Relaxed surfaces of LaPd2Ga (Pnma)

Miller indices refer to the conventional cell with roughly a = 7.7 Å, b = 7.0 Å, c = 5.9 Å. A slab's termination, or an adsorbate's site, needn't be the most stable one. Unless it was free, the lattice is the bulk crystal's, which may come from another functional.

A (101) slab with Ga2 beyond the crystal's formula (14 Ga, 12 La and 24 Pd atoms), relaxed in r2SCAN:
50
Lattice="7.039 0 0 0 9.6718 0 0 0 30.7464" pbc="T T F"
Ga 1.76 8.996 8.809
La 5.279 7.752 8.994
La 1.76 3.157 9.284
Ga 1.76 6.479 9.387
Pd 3.869 0.838 9.597
Pd 6.69 0.838 9.597
Ga 5.279 3.028 10.241
Pd 3.875 5.231 10.333
Pd 6.684 5.231 10.333
Ga 1.76 0.532 11.072
Pd 0.36 8.007 11.18
Pd 3.16 8.007 11.18
Pd 0.369 2.645 11.884
Pd 3.15 2.645 11.884
Ga 5.279 6.816 11.991
La 5.279 0.38 12.18
La 1.76 5.596 12.443
La 5.279 4.042 13.52
La 1.76 9.341 14.019
Ga 1.76 2.848 14.077
Pd 3.886 7.176 14.122
Pd 6.673 7.176 14.122
Pd 3.893 1.69 14.99
Pd 6.665 1.69 14.99
Ga 5.279 9.209 15.239
Ga 1.76 6.571 15.507
Pd 0.374 4.418 15.756
Pd 3.146 4.418 15.756
Pd 0.366 8.603 16.625
Pd 3.153 8.603 16.625
Ga 5.279 3.26 16.67
La 5.279 6.439 16.727
La 1.76 2.066 17.227
La 5.279 0.512 18.303
La 1.76 5.728 18.566
Ga 1.76 8.963 18.756
Pd 3.889 3.463 18.863
Pd 6.67 3.463 18.863
Pd 3.879 7.772 19.566
Pd 6.679 7.772 19.566
Ga 5.279 5.576 19.674
Pd 0.355 0.877 20.414
Pd 3.164 0.877 20.414
Ga 1.76 3.08 20.505
Pd 0.349 5.27 21.15
Pd 3.17 5.27 21.15
Ga 5.279 9.301 21.36
La 5.279 2.951 21.463
La 1.76 8.027 21.753
Ga 5.279 6.783 21.937

A (101) slab with Ga2La2 beyond the crystal's formula (26 Ga, 26 La and 48 Pd atoms), relaxed in r2SCAN:
100
Lattice="9.6718 0 0 0 14.078 0 0 0 30.7464" pbc="T T F"
La 9.045 5.272 8.229
Ga 8.999 12.314 8.842
La 7.678 1.349 8.967
La 7.681 9.198 8.971
La 3.151 5.262 9.31
La 3.139 12.323 9.31
Ga 6.257 5.289 9.414
Ga 6.443 12.312 9.402
Pd 0.844 3.134 9.531
Pd 0.847 7.413 9.53
Pd 0.843 0.316 9.602
Pd 0.844 10.236 9.609
Ga 3.013 1.719 10.26
Ga 3.018 8.836 10.267
Pd 5.209 0.347 10.352
Pd 5.168 3.151 10.414
Pd 5.168 7.41 10.415
Pd 5.211 10.209 10.356
Pd 7.965 3.86 10.778
Pd 7.972 6.697 10.803
Ga 0.498 5.276 10.994
Ga 0.529 12.318 11.116
Pd 8.003 10.932 11.283
Pd 7.999 13.692 11.272
Pd 2.605 3.884 11.879
Pd 2.611 6.675 11.873
Pd 2.631 10.921 11.93
Pd 2.625 13.711 11.934
Ga 6.838 1.821 11.961
Ga 6.835 8.732 11.967
La 0.362 1.766 12.177
La 0.371 8.785 12.166
La 5.63 5.285 12.48
La 5.577 12.313 12.467
La 4.055 1.769 13.5
La 4.065 8.788 13.53
La 9.323 5.282 13.974
Pd 7.203 0.371 14.089
Pd 7.161 3.159 14.132
Ga 2.847 5.287 14.062
Pd 7.177 10.18 14.107
Ga 2.865 12.311 14.111
La 9.365 12.31 14.075
Pd 7.135 7.41 14.156
Pd 1.67 3.16 14.943
Pd 1.699 0.386 14.959
Pd 1.684 7.402 14.954
Pd 1.714 10.169 14.976
Ga 9.212 1.756 15.244
Ga 9.217 8.802 15.216
Ga 6.563 5.277 15.53
Ga 6.568 12.322 15.503
Pd 4.394 3.909 15.77
Pd 4.424 6.676 15.792
Pd 4.438 10.918 15.804
Pd 4.408 13.692 15.787
Ga 3.243 1.767 16.636
Pd 8.602 3.898 16.639
Pd 8.644 6.668 16.59
Pd 8.618 10.919 16.615
La 6.415 1.768 16.672
Ga 3.261 8.791 16.684
Pd 8.576 13.707 16.658
La 6.457 8.797 16.773
La 2.043 5.29 17.217
La 2.052 12.309 17.246
La 0.531 1.765 18.28
La 0.478 8.793 18.266
La 5.737 5.293 18.581
La 5.746 12.312 18.569
Pd 3.483 0.367 18.813
Pd 3.477 3.157 18.817
Ga 8.945 5.346 18.779
Ga 8.942 12.257 18.786
Pd 3.496 7.403 18.874
Pd 3.503 10.194 18.867
Pd 7.781 0.386 19.475
Pd 7.777 3.146 19.463
Ga 5.579 1.76 19.63
Ga 5.61 8.802 19.753
Pd 7.807 7.381 19.943
Pd 7.815 10.218 19.968
Pd 0.94 6.668 20.332
Pd 0.94 10.927 20.333
Pd 0.896 3.869 20.391
Pd 0.899 13.731 20.394
Ga 3.09 5.242 20.479
Ga 3.094 12.359 20.487
Pd 5.264 3.842 21.138
Pd 5.265 13.762 21.144
Pd 5.261 6.665 21.216
Pd 5.264 10.944 21.216
Ga 9.337 1.766 21.344
Ga 9.523 8.789 21.332
La 2.969 1.755 21.436
La 2.957 8.816 21.437
La 8.099 4.88 21.775
La 8.102 12.729 21.779
Ga 6.78 1.764 21.904
La 6.735 8.806 22.518

A (101) slab with La2 beyond the crystal's formula (24 Ga, 26 La and 48 Pd atoms), relaxed in r2SCAN:
98
Lattice="9.6718 0 0 0 14.078 0 0 0 30.7464" pbc="T T F"
La 9.003 5.267 8.197
La 7.702 9.258 9.014
La 7.69 1.299 9.063
La 3.112 5.264 9.305
Ga 6.213 5.27 9.399
Pd 0.831 3.16 9.528
Pd 0.828 7.383 9.503
La 2.915 12.323 9.543
Ga 6.4 12.326 9.515
Ga 9.139 12.332 9.515
Pd 0.819 10.19 9.837
Pd 0.819 0.371 9.875
Ga 2.991 1.738 10.307
Ga 2.988 8.817 10.295
Pd 5.181 0.366 10.442
Pd 5.143 3.148 10.429
Pd 5.129 7.39 10.411
Pd 5.182 10.186 10.403
Pd 7.942 3.858 10.739
Pd 7.935 6.691 10.744
Ga 0.457 5.275 10.999
Pd 7.976 10.892 11.343
Pd 7.965 13.755 11.403
Pd 2.606 3.888 11.891
Pd 2.61 6.65 11.88
Ga 6.83 1.904 12.044
Ga 6.8 8.678 11.963
Pd 2.583 10.886 12.087
Pd 2.575 13.753 12.089
La 0.33 8.625 12.205
La 0.343 1.913 12.274
La 5.627 5.259 12.496
La 5.498 12.298 12.531
La 4.066 1.76 13.537
La 4.04 8.767 13.533
La 9.429 12.315 13.603
La 9.304 5.25 14.01
Ga 2.842 5.257 14.088
Pd 7.214 10.16 14.058
Pd 7.156 0.375 14.153
Pd 7.126 7.397 14.15
Ga 2.843 12.346 14.199
Pd 7.036 3.132 14.298
Pd 1.583 0.375 14.989
Pd 1.637 3.152 14.991
Pd 1.695 7.395 14.951
Pd 1.674 10.188 14.965
Ga 9.225 8.767 15.203
Ga 9.086 1.792 15.303
Ga 6.694 12.286 15.444
Ga 6.555 5.311 15.544
Pd 4.434 3.89 15.781
Pd 4.413 6.683 15.796
Pd 4.471 10.926 15.756
Pd 4.525 13.703 15.758
Pd 8.744 10.946 16.449
Ga 3.265 1.732 16.547
Pd 8.653 6.681 16.596
Pd 8.624 13.703 16.594
Pd 8.566 3.918 16.688
Ga 3.266 8.821 16.658
La 6.476 8.828 16.737
La 6.35 1.763 17.143
La 2.067 5.311 17.213
La 2.041 12.318 17.21
La 0.61 1.78 18.215
La 0.481 8.819 18.251
La 5.778 5.453 18.542
La 5.765 12.165 18.473
Pd 3.533 0.325 18.657
Pd 3.525 3.192 18.659
Ga 8.95 12.174 18.702
Ga 8.98 5.4 18.784
Pd 3.498 7.429 18.866
Pd 3.502 10.19 18.856
Pd 7.815 0.323 19.343
Pd 7.804 3.186 19.404
Ga 5.651 8.803 19.747
Pd 7.845 7.387 20.002
Pd 7.838 10.22 20.008
Pd 0.926 3.892 20.343
Pd 0.979 6.688 20.336
Pd 0.965 10.93 20.318
Pd 0.927 13.712 20.304
Ga 3.117 12.34 20.44
Ga 3.119 5.261 20.451
Pd 5.289 3.888 20.91
Pd 5.289 13.707 20.872
Ga 6.641 1.746 21.232
La 3.193 1.755 21.203
Ga 9.38 1.752 21.232
Pd 5.28 6.695 21.243
Pd 5.276 10.918 21.219
Ga 9.566 8.808 21.347
La 2.996 8.814 21.441
La 8.077 4.82 21.732
La 8.09 12.779 21.683
La 6.777 8.811 22.549

A (101) slab with La2 beyond the crystal's formula (12 Ga, 14 La and 24 Pd atoms), relaxed in r2SCAN:
50
Lattice="7.039 0 0 0 9.6718 0 0 0 30.7464" pbc="T T F"
La 1.76 9.124 8.17
La 5.279 7.47 9.012
La 1.76 3.196 9.335
Ga 1.76 6.367 9.375
Pd 3.886 0.803 9.521
Pd 6.673 0.803 9.521
Ga 5.279 3.015 10.278
Pd 3.881 5.179 10.414
Pd 6.678 5.179 10.414
Ga 1.76 0.488 11.004
Pd 0.364 7.974 11.066
Pd 3.156 7.974 11.066
Pd 0.364 2.575 11.897
Pd 3.155 2.575 11.897
Ga 5.279 6.812 12.017
La 5.279 0.335 12.163
La 1.76 5.606 12.483
La 5.279 4.026 13.52
La 1.76 9.344 14.003
Ga 1.76 2.846 14.072
Pd 3.888 7.168 14.138
Pd 6.67 7.168 14.138
Pd 3.892 1.688 14.975
Pd 6.667 1.688 14.975
Ga 5.279 9.214 15.223
Ga 1.76 6.566 15.524
Pd 0.372 4.42 15.771
Pd 3.147 4.42 15.771
Pd 0.369 8.612 16.608
Pd 3.151 8.612 16.608
Ga 5.279 3.262 16.674
La 5.279 6.436 16.743
La 1.76 2.082 17.226
La 5.279 0.502 18.263
La 1.76 5.773 18.584
Ga 1.76 8.968 18.729
Pd 3.884 3.533 18.849
Pd 6.675 3.533 18.849
Ga 5.279 5.62 19.743
Pd 3.883 7.805 19.68
Pd 6.675 7.805 19.68
Pd 0.361 0.929 20.332
Pd 3.158 0.929 20.332
Ga 1.76 3.093 20.468
Pd 0.366 5.305 21.226
Pd 3.153 5.305 21.226
La 5.279 2.912 21.411
Ga 5.279 9.413 21.372
La 1.76 8.31 21.735
La 5.279 6.656 22.577

A (101) slab with La2Pd2 beyond the crystal's formula (24 Ga, 26 La and 50 Pd atoms), relaxed in r2SCAN:
100
Lattice="9.6718 0 0 0 14.078 0 0 0 30.7464" pbc="T T F"
La 9.044 5.282 8.198
Pd 8.776 12.312 8.878
La 7.783 1.195 8.96
La 7.784 9.37 8.958
La 3.134 5.27 9.31
La 3.139 12.325 9.327
Ga 6.245 5.283 9.404
Ga 6.372 12.323 9.448
Pd 0.858 3.159 9.508
Pd 0.861 7.396 9.515
Pd 0.934 0.378 9.602
Pd 0.934 10.181 9.606
Ga 3.029 1.747 10.273
Ga 3.029 8.814 10.29
Pd 5.199 0.363 10.428
Pd 5.165 3.17 10.421
Pd 5.166 7.394 10.413
Pd 5.2 10.203 10.422
Pd 7.971 3.848 10.685
Pd 7.974 6.71 10.702
Ga 0.482 5.273 10.982
Ga 0.46 12.322 10.973
Pd 7.961 10.928 11.361
Pd 7.958 13.708 11.355
Ga 6.859 1.87 11.947
Pd 2.607 3.889 11.882
Pd 2.611 6.671 11.877
Ga 6.845 8.692 11.943
Pd 2.578 10.92 11.955
Pd 2.578 13.714 11.955
La 0.381 1.785 12.183
La 0.373 8.772 12.173
La 5.662 5.285 12.477
La 5.507 12.312 12.517
La 4.076 1.783 13.507
La 4.073 8.774 13.542
La 9.335 5.278 13.976
La 9.355 12.314 13.999
Pd 7.147 0.382 14.114
Ga 2.867 5.283 14.065
Pd 7.139 10.172 14.114
Ga 2.835 12.314 14.132
Pd 7.15 3.155 14.158
Pd 7.148 7.41 14.153
Pd 1.675 3.161 14.949
Pd 1.686 7.4 14.94
Pd 1.688 0.385 14.978
Pd 1.698 10.169 14.971
Ga 9.2 1.761 15.233
Ga 9.213 8.794 15.214
Ga 6.567 5.284 15.532
Ga 6.58 12.317 15.514
Pd 4.41 3.909 15.776
Pd 4.422 6.678 15.807
Pd 4.432 10.917 15.797
Pd 4.42 13.693 15.768
Ga 3.273 1.764 16.614
Pd 8.641 3.906 16.632
Pd 8.632 6.668 16.594
Pd 8.63 10.923 16.589
Pd 8.632 13.696 16.632
La 6.425 1.764 16.748
Ga 3.241 8.795 16.682
La 6.445 8.8 16.77
La 2.035 5.304 17.205
La 2.032 12.295 17.239
La 0.6 1.766 18.229
La 0.446 8.793 18.269
La 5.735 5.306 18.573
La 5.727 12.293 18.564
Pd 3.53 0.364 18.792
Pd 3.53 3.158 18.792
Ga 8.935 5.386 18.804
Ga 8.921 12.208 18.8
Pd 3.497 7.407 18.87
Pd 3.501 10.189 18.865
Pd 7.822 0.37 19.391
Pd 7.818 3.15 19.386
Ga 5.648 1.756 19.773
Ga 5.626 8.805 19.765
Pd 7.806 7.368 20.045
Pd 7.808 10.23 20.061
Pd 0.908 3.876 20.324
Pd 0.942 6.684 20.333
Pd 0.943 10.908 20.326
Pd 0.909 13.716 20.319
Ga 3.078 5.264 20.456
Ga 3.079 12.332 20.473
Pd 5.174 3.897 21.141
Pd 5.174 13.7 21.144
Pd 5.247 6.682 21.231
Pd 5.249 10.919 21.238
Ga 9.408 1.755 21.299
Ga 9.535 8.795 21.343
La 2.969 1.753 21.419
La 2.974 8.808 21.437
La 7.996 4.708 21.788
La 7.996 12.883 21.786
Pd 7.004 1.766 21.868
La 6.736 8.796 22.548

A (101) slab (12 Ga, 12 La and 24 Pd atoms), relaxed in r2SCAN:
48
Lattice="7.039 0 0 0 9.6718 0 0 0 28.5274" pbc="T T F"
La 5.279 7.787 7.996
La 1.76 3.184 8.228
Ga 1.76 6.434 8.476
Pd 3.936 0.925 8.569
Pd 6.622 0.925 8.569
Ga 5.279 3.083 9.136
Pd 3.874 5.231 9.266
Pd 6.684 5.231 9.266
Ga 1.76 0.357 9.59
Pd 0.35 7.971 10.016
Pd 3.17 7.971 10.016
Pd 0.378 2.626 10.811
Pd 3.142 2.626 10.811
Ga 5.279 6.833 10.935
La 5.279 0.415 11.105
La 1.76 5.544 11.456
La 5.279 4.041 12.42
La 1.76 9.334 12.771
Ga 1.76 2.811 12.998
Pd 3.898 7.123 13.074
Pd 6.661 7.123 13.074
Pd 3.891 1.668 13.884
Pd 6.668 1.668 13.884
Ga 5.279 9.175 14.1
Ga 1.76 6.605 14.427
Pd 0.371 4.44 14.644
Pd 3.148 4.44 14.644
Ga 5.279 3.297 15.53
Pd 0.378 8.657 15.454
Pd 3.141 8.657 15.454
La 5.279 6.445 15.757
La 1.76 2.067 16.108
La 5.279 0.564 17.071
La 1.76 5.693 17.423
Ga 1.76 8.946 17.593
Pd 3.897 3.481 17.716
Pd 6.661 3.481 17.716
Pd 3.869 7.809 18.511
Pd 6.689 7.809 18.511
Ga 5.279 5.751 18.937
Pd 0.355 0.877 19.261
Pd 3.165 0.877 19.261
Ga 1.76 3.025 19.392
Pd 0.417 5.183 19.958
Pd 3.103 5.183 19.958
Ga 5.279 9.346 20.052
La 5.279 2.924 20.3
La 1.76 7.993 20.532

A (101) slab with La4Pd4 beyond the crystal's formula (22 Ga, 26 La and 48 Pd atoms), relaxed in r2SCAN:
96
Lattice="9.6718 0 0 0 14.078 0 0 0 30.7464" pbc="T T F"
La 7.266 5.281 8.995
La 7.799 1.262 9.086
La 7.806 9.311 9.06
La 3.135 5.295 9.319
La 2.983 12.326 9.494
Ga 6.446 12.328 9.493
Ga 9.196 12.331 9.492
Pd 0.771 3.106 9.63
Pd 0.769 7.464 9.619
Pd 0.9 0.343 9.838
Pd 0.901 10.232 9.831
Ga 3.039 1.843 10.247
Pd 5.313 3.18 10.236
Pd 5.307 7.385 10.225
Ga 3.036 8.726 10.247
Pd 5.173 0.365 10.394
Pd 5.167 10.207 10.377
Ga 0.415 5.287 10.815
Pd 7.999 3.848 11.244
Pd 7.994 6.719 11.227
Pd 8.019 10.923 11.372
Pd 8.022 13.732 11.404
Pd 2.608 3.914 11.873
Pd 2.604 6.653 11.893
Ga 6.77 1.779 12.048
Ga 6.759 8.794 12.003
Pd 2.642 10.897 12.061
Pd 2.629 13.76 12.051
La 0.39 8.71 12.244
La 0.398 1.864 12.264
La 5.56 5.278 12.425
La 5.512 12.319 12.525
La 4.034 1.785 13.545
La 4.03 8.772 13.546
La 9.425 12.327 13.677
La 9.324 5.275 13.97
Ga 2.826 5.248 14.088
Pd 7.138 7.412 14.144
Pd 7.231 10.18 14.113
Pd 7.147 0.37 14.175
Pd 7.062 3.139 14.22
Ga 2.84 12.354 14.171
Pd 1.603 0.375 15.005
Pd 1.63 3.15 15.033
Pd 1.691 7.407 14.986
Pd 1.673 10.193 14.971
Ga 9.091 1.785 15.282
Ga 9.217 8.775 15.264
Ga 6.563 5.303 15.482
Ga 6.689 12.293 15.464
Pd 4.478 10.928 15.713
Pd 4.505 13.703 15.741
Pd 4.435 3.886 15.776
Pd 4.417 6.671 15.76
Pd 8.718 10.939 16.526
Ga 3.268 1.724 16.576
Pd 8.549 3.898 16.634
Pd 8.642 6.666 16.603
Pd 8.633 13.708 16.572
Ga 3.282 8.83 16.658
La 6.455 8.803 16.776
La 6.355 1.751 17.07
La 2.078 5.306 17.201
La 2.073 12.293 17.202
La 0.596 1.759 18.221
La 0.548 8.8 18.322
La 5.718 5.368 18.502
La 5.71 12.214 18.482
Pd 3.479 0.318 18.695
Pd 3.466 3.181 18.685
Ga 9.021 5.284 18.744
Ga 9.009 12.299 18.698
Pd 3.503 7.425 18.853
Pd 3.5 10.164 18.874
Pd 7.758 0.346 19.342
Pd 7.761 3.155 19.375
Pd 7.785 7.359 19.519
Pd 7.781 10.231 19.503
Ga 5.693 8.791 19.931
Pd 0.941 3.871 20.369
Pd 0.935 13.713 20.353
Ga 3.072 5.352 20.5
Pd 0.801 6.694 20.521
Pd 0.795 10.898 20.51
Ga 3.069 12.235 20.5
Pd 5.207 3.846 20.915
Pd 5.208 13.735 20.909
Pd 5.339 6.614 21.127
Pd 5.337 10.972 21.117
Ga 6.584 1.747 21.255
La 3.125 1.752 21.253
Ga 9.334 1.75 21.253
La 2.973 8.783 21.427
La 7.973 4.767 21.686
La 7.981 12.816 21.66
La 8.514 8.797 21.751

A (101) slab with La6Pd4 beyond the crystal's formula (22 Ga, 28 La and 48 Pd atoms), relaxed in r2SCAN:
98
Lattice="9.6718 0 0 0 14.078 0 0 0 30.7464" pbc="T T F"
La 9.323 5.278 8.072
La 7.629 2.059 9.047
La 7.625 8.497 9.044
La 7.306 12.314 9.034
La 3.299 5.284 9.312
Ga 6.515 5.274 9.337
La 3.159 12.323 9.333
Pd 0.93 3.194 9.492
Pd 0.925 7.361 9.488
Pd 0.78 0.441 9.634
Pd 0.781 10.113 9.621
Pd 5.356 0.337 10.212
Ga 3.086 1.664 10.249
Ga 3.086 8.888 10.244
Pd 5.35 10.224 10.221
Pd 5.186 3.172 10.403
Pd 5.189 7.383 10.408
Ga 0.431 12.311 10.808
Ga 0.553 5.276 10.986
Pd 8.023 3.905 11.186
Pd 8.027 6.649 11.181
Pd 8.032 10.875 11.293
Pd 8.037 13.758 11.293
Pd 2.649 3.879 11.877
Pd 2.644 6.677 11.879
Pd 2.578 10.938 11.89
Pd 2.567 13.7 11.898
Ga 6.786 1.791 12.033
Ga 6.784 8.76 12.03
La 0.403 1.834 12.17
La 0.406 8.73 12.158
La 5.573 12.327 12.435
La 5.604 5.274 12.481
La 4.022 1.754 13.536
La 4.014 8.807 13.537
La 9.363 5.281 14.012
La 9.35 12.321 13.952
Ga 2.847 5.278 14.065
Pd 7.18 7.395 14.147
Pd 7.133 10.188 14.144
Ga 2.84 12.316 14.072
Pd 7.144 0.382 14.156
Pd 7.192 3.158 14.155
Pd 1.683 0.369 14.988
Pd 1.685 3.144 14.997
Pd 1.686 7.414 15
Pd 1.679 10.191 14.995
Ga 9.209 1.746 15.245
Ga 9.201 8.813 15.212
Ga 6.579 5.265 15.534
Ga 6.571 12.332 15.501
Pd 4.422 6.664 15.746
Pd 4.423 10.934 15.75
Pd 4.429 3.887 15.752
Pd 4.425 13.709 15.758
Pd 8.647 3.89 16.603
Pd 8.6 6.683 16.599
Pd 8.588 10.92 16.591
Pd 8.636 13.696 16.59
Ga 3.267 1.762 16.675
Ga 3.261 8.8 16.681
La 6.417 8.797 16.735
La 6.429 1.757 16.794
La 2.094 5.271 17.21
La 2.086 12.324 17.211
La 0.535 1.751 18.311
La 0.504 8.804 18.266
La 5.702 5.348 18.589
La 5.705 12.244 18.576
Ga 8.996 5.318 18.717
Ga 8.993 12.287 18.714
Pd 3.541 0.378 18.848
Pd 3.529 3.14 18.857
Pd 3.464 7.401 18.868
Pd 3.459 10.199 18.87
Pd 7.743 0.32 19.453
Pd 7.748 3.203 19.453
Pd 7.753 7.429 19.566
Pd 7.756 10.173 19.56
Ga 5.555 8.802 19.76
Ga 5.677 1.767 19.938
Pd 0.919 6.695 20.338
Pd 0.922 10.906 20.343
Pd 0.758 3.854 20.525
Ga 3.022 5.19 20.503
Ga 3.022 12.414 20.498
Pd 0.752 13.741 20.534
Pd 5.327 3.965 21.126
Pd 5.328 13.637 21.113
Pd 5.183 6.717 21.259
Pd 5.178 10.884 21.254
La 2.949 1.755 21.413
La 2.809 8.794 21.434
Ga 9.264 8.804 21.41
La 8.474 1.764 21.713
La 8.155 5.581 21.702
La 8.151 12.019 21.699
La 6.457 8.8 22.675

A (101) slab with Ga3La beyond the crystal's formula (14 Ga, 12 La and 22 Pd atoms), relaxed in r2SCAN:
48
Lattice="7.039 0 0 0 9.6718 0 0 0 28.5274" pbc="T T F"
La 5.117 7.625 7.967
La 1.867 3.244 8.218
Ga 6.796 0.818 8.52
Pd 4.272 0.942 8.512
Ga 1.793 6.462 8.456
Pd 6.695 5.317 9.191
Ga 5.398 3.139 9.308
Pd 3.89 5.215 9.324
Ga 2.022 0.389 9.497
Pd 0.327 8.122 9.797
Pd 3.149 7.883 10.134
Pd 3.154 2.649 10.747
Pd 0.395 2.436 10.791
Ga 5.397 6.86 10.925
La 5.117 0.41 11.198
La 1.648 5.556 11.424
La 5.254 4.078 12.467
La 1.657 9.337 12.697
Ga 1.784 2.816 12.961
Pd 3.877 7.19 13.008
Pd 6.634 7.094 13.13
Pd 6.654 1.683 13.834
Pd 3.875 1.649 13.924
Ga 5.249 9.164 14.151
Ga 1.79 6.616 14.376
Pd 3.164 4.459 14.604
Pd 0.385 4.425 14.693
Pd 0.405 8.686 15.397
Pd 3.162 8.589 15.52
Ga 5.255 3.292 15.566
La 5.382 6.442 15.831
La 1.785 2.03 16.06
La 5.391 0.552 17.103
La 1.922 5.698 17.33
Ga 1.642 8.919 17.603
Pd 6.644 3.672 17.736
Pd 3.885 3.459 17.781
Pd 3.89 7.897 18.393
Pd 6.712 7.658 18.73
Ga 5.017 5.719 19.031
Pd 3.149 0.893 19.204
Ga 1.641 2.969 19.219
Pd 0.344 0.791 19.336
Pd 2.767 5.166 20.015
Ga 0.243 5.29 20.007
Ga 5.246 9.318 20.071
La 5.172 2.864 20.309
La 1.922 8.155 20.561

A (101) slab with La2Pd6 beyond the crystal's formula (22 Ga, 24 La and 50 Pd atoms), relaxed in r2SCAN:
96
Lattice="9.6718 0 0 0 14.078 0 0 0 28.5274" pbc="T T F"
La 7.743 1.619 8
La 7.753 8.933 7.987
La 3.149 5.283 8.223
La 3.387 12.319 8.212
Ga 6.419 5.279 8.443
Pd 6.253 12.324 8.361
Pd 0.954 10.15 8.548
Pd 0.952 0.41 8.554
Pd 0.886 3.104 8.56
Pd 0.888 7.454 8.556
Ga 3.04 1.802 9.167
Ga 3.047 8.759 9.161
Pd 5.193 3.223 9.291
Pd 5.198 7.336 9.289
Pd 5.189 0.483 9.432
Pd 5.195 10.079 9.424
Ga 0.375 5.28 9.639
Ga 0.409 12.318 9.579
Pd 7.97 3.86 9.921
Pd 7.973 6.696 9.92
Pd 8.014 10.906 10.065
Pd 8.012 13.733 10.076
Pd 2.594 3.899 10.819
Pd 2.609 6.663 10.817
Pd 2.643 10.941 10.79
Pd 2.631 13.696 10.795
Ga 6.862 8.754 10.94
Ga 6.854 1.808 10.959
La 0.39 1.741 11.1
La 0.402 8.82 11.087
La 5.552 5.276 11.449
La 5.607 12.319 11.363
La 4.033 1.744 12.429
La 4.048 8.815 12.422
La 9.328 5.265 12.785
La 9.368 12.33 12.781
Ga 2.82 5.282 12.999
Pd 7.16 10.178 13.047
Ga 2.858 12.315 12.977
Pd 7.152 0.381 13.067
Pd 7.106 3.141 13.11
Pd 7.113 7.416 13.088
Pd 1.671 0.37 13.864
Pd 1.664 3.145 13.855
Pd 1.673 7.409 13.864
Pd 1.682 10.191 13.87
Ga 9.182 1.768 14.136
Ga 9.193 8.791 14.095
Ga 6.587 5.287 14.433
Ga 6.598 12.31 14.391
Pd 4.426 3.887 14.657
Pd 4.434 6.669 14.664
Pd 4.444 10.933 14.672
Pd 4.437 13.708 14.664
Pd 8.667 6.662 15.439
Pd 8.673 10.937 15.418
Pd 8.62 3.9 15.48
Ga 3.288 8.796 15.529
Pd 8.628 13.697 15.461
Ga 3.25 1.763 15.55
La 6.412 1.748 15.746
La 6.452 8.813 15.742
La 2.06 5.263 16.105
La 2.075 12.334 16.099
La 0.556 8.803 17.079
La 0.501 1.759 17.164
La 5.706 5.258 17.44
La 5.718 12.337 17.428
Ga 8.918 5.324 17.587
Ga 8.926 12.27 17.569
Pd 3.477 0.382 17.733
Pd 3.465 3.137 17.737
Pd 3.499 7.415 17.711
Pd 3.514 10.179 17.708
Pd 7.768 0.345 18.452
Pd 7.766 3.172 18.462
Pd 7.807 7.382 18.607
Pd 7.81 10.218 18.607
Ga 5.699 1.76 18.948
Ga 5.733 8.798 18.889
Pd 0.913 3.999 19.104
Pd 0.919 13.595 19.096
Pd 0.91 6.742 19.239
Pd 0.914 10.855 19.237
Ga 3.061 5.319 19.366
Ga 3.068 12.276 19.361
Pd 5.154 3.928 19.98
Pd 5.22 6.624 19.971
Pd 5.222 10.974 19.967
Pd 5.156 13.668 19.973
Ga 9.361 8.799 20.084
Pd 9.526 1.754 20.167
La 2.721 1.759 20.315
La 2.959 8.795 20.305
La 8.027 5.145 20.54
La 8.037 12.459 20.528
